Relaxed crystal structures

NaYP2S6 (P-1), relaxed in r2SCAN:
{"group": "P-1", "cell": {"a": 6.937, "b": 7.16, "c": 9.172, "alpha": 87.09, "beta": 87.99, "gamma": 87.8}, "sites": [["Na", "2i", 0.0307, 0.1019, 0.2228], ["Y", "2i", 0.4781, 0.619, 0.248], ["P", "2i", 0.148, 0.5391, 0.5282], ["P", "2i", 0.4343, 0.8925, 0.9355], ["S", "2i", 0.1479, 0.5343, 0.7488], ["S", "2i", 0.1963, 0.7891, 0.4275], ["S", "2i", 0.2065, 0.8003, 0.0595], ["S", "2i", 0.3325, 0.3367, 0.4508], ["S", "2i", 0.3573, 0.317, 0.0617], ["S", "2i", 0.372, 0.0188, 0.7414]]}

NaSr2O(PO4) (I4/mcm), relaxed in r2SCAN:
{"group": "I4/mcm", "cell": {"a": 7.04, "c": 10.258}, "sites": [["Na", "4a", 0, 0, 0.25], ["Sr", "8h", 0.1921, 0.6921, 0], ["P", "4b", 0, 0.5, 0.25], ["O", "4c", 0, 0, 0], ["O", "16l", 0.1231, 0.6231, 0.6595]]}

RbBa2O(PO4) (I4/mcm), relaxed in r2SCAN:
{"group": "I4/mcm", "cell": {"a": 7.449, "c": 11.102}, "sites": [["Rb", "4a", 0, 0, 0.25], ["Ba", "8h", 0.1939, 0.6939, 0], ["P", "4b", 0, 0.5, 0.25], ["O", "4c", 0, 0, 0], ["O", "16l", 0.117, 0.617, 0.6656]]}

RbK3PO3N (P213), relaxed in r2SCAN:
{"group": "P2_13", "cell": {"a": 9.006}, "sites": [["Rb", "4a", 0.074, 0.074, 0.074], ["K", "12b", 0.1221, 0.18, 0.4685], ["P", "4a", 0.709, 0.709, 0.709], ["N", "4a", 0.6078, 0.6078, 0.6078], ["O", "12b", 0.8706, 0.6419, 0.7402]]}

Ba3PO4N (P21/c), relaxed in r2SCAN:
{"group": "P2_1/c", "cell": {"a": 7.343, "b": 7.482, "c": 11.064, "beta": 90.16}, "sites": [["Ba", "4e", 0.2338, 0.2796, 0.9991], ["Ba", "4e", 0.9381, 0.4357, 0.2576], ["Ba", "4e", 0.5654, 0.0624, 0.2396], ["P", "4e", 0.7473, 0.2638, -0.0044], ["O", "4e", 0.251, 0.2424, 0.2432], ["O", "4e", 0.8618, 0.129, 0.0761], ["O", "4e", 0.6367, 0.378, 0.092], ["O", "4e", 0.6017, 0.1498, 0.925], ["N", "4e", 0.8666, 0.3794, 0.9068]]}

RbBa2PO3NF (P21/c), relaxed in r2SCAN:
{"group": "P2_1/c", "cell": {"a": 7.559, "b": 7.65, "c": 10.631, "beta": 89.89}, "sites": [["Rb", "4e", 0.239, 0.2715, 0.9989], ["Ba", "4e", 0.9373, 0.4355, 0.2562], ["Ba", "4e", 0.5687, 0.0667, 0.237], ["P", "4e", 0.7488, 0.2666, -0.0062], ["F", "4e", 0.2542, 0.2444, 0.2484], ["O", "4e", 0.8645, 0.1383, 0.0776], ["O", "4e", 0.6416, 0.3739, 0.0979], ["O", "4e", 0.6088, 0.1483, 0.9229], ["N", "4e", 0.8564, 0.3786, 0.8952]]}

Ba3PO2N2H (C2/c), relaxed in r2SCAN:
{"group": "C2/c", "cell": {"a": 12.831, "b": 7.999, "c": 7.143, "beta": 123.25}, "sites": [["Ba", "4e", 0, 0.6834, 0.25], ["Ba", "8f", 0.221, 0.0708, 0.2921], ["P", "4e", 0, 0.2905, 0.25], ["H", "4c", 0.25, 0.25, 0], ["O", "8f", 0.0657, 0.1654, 0.4622], ["N", "8f", 0.109, 0.3938, 0.2515]]}

Ba3PO2N2F (C2/c), relaxed in r2SCAN:
{"group": "C2/c", "cell": {"a": 12.862, "b": 7.967, "c": 7.165, "beta": 123.36}, "sites": [["Ba", "4e", 0, 0.6835, 0.25], ["Ba", "8f", 0.2216, 0.07, 0.2932], ["P", "4e", 0, 0.2888, 0.25], ["F", "4c", 0.25, 0.25, 0], ["O", "8f", 0.0664, 0.1631, 0.4619], ["N", "8f", 0.1084, 0.3926, 0.2506]]}

Ba3PON3 (P213), relaxed in r2SCAN:
{"group": "P2_13", "cell": {"a": 8.345}, "sites": [["Ba", "4a", 0.2734, 0.2734, 0.2734], ["Ba", "4a", 0.519, 0.519, 0.519], ["Ba", "4a", 0.7613, 0.7613, 0.7613], ["P", "4a", -0.0219, -0.0219, -0.0219], ["O", "4a", 0.0895, 0.0895, 0.0895], ["N", "12b", 0.0314, 0.0018, 0.7885]]}

Ba3PO2N2H (Pnma), relaxed in r2SCAN:
{"group": "Pnma", "cell": {"a": 10.659, "b": 8.087, "c": 7.226}, "sites": [["Ba", "8d", 0.3323, 0.0291, 0.6053], ["Ba", "4c", 0.4566, 0.25, 0.1039], ["P", "4c", 0.6015, 0.25, 0.6752], ["H", "4c", 0.2286, 0.25, 0.3407], ["N", "4c", 0.5108, 0.25, 0.4969], ["N", "4c", 0.7496, 0.25, 0.6266], ["O", "8d", 0.5688, 0.0914, 0.8045]]}

Ba3PO2N2H (P21/c), relaxed in r2SCAN:
{"group": "P2_1/c", "cell": {"a": 8.205, "b": 7.252, "c": 10.452, "beta": 89.68}, "sites": [["Ba", "4e", 0.0305, 0.593, 0.3347], ["Ba", "4e", 0.4727, 0.5939, 0.3314], ["Ba", "4e", 0.2381, 0.1056, 0.4642], ["P", "4e", 0.2462, 0.6842, 0.5952], ["H", "4e", 0.2577, 0.3295, 0.2311], ["N", "4e", 0.2596, 0.4935, 0.5168], ["N", "4e", 0.0822, 0.8006, 0.573], ["O", "4e", 0.2615, 0.6355, 0.7476], ["O", "4e", 0.4101, 0.8032, 0.5698]]}

Ba3PO2N2H (Pnma), relaxed in r2SCAN:
{"group": "Pnma", "cell": {"a": 10.36, "b": 8.239, "c": 7.232}, "sites": [["Ba", "8d", 0.3319, 0.0267, 0.5964], ["Ba", "4c", 0.4662, 0.25, 0.095], ["P", "4c", 0.5988, 0.25, 0.6907], ["H", "4c", 0.2337, 0.25, 0.3299], ["O", "4c", 0.5228, 0.25, 0.4927], ["O", "4c", 0.7493, 0.25, 0.6226], ["N", "8d", 0.5703, 0.0795, 0.7902]]}
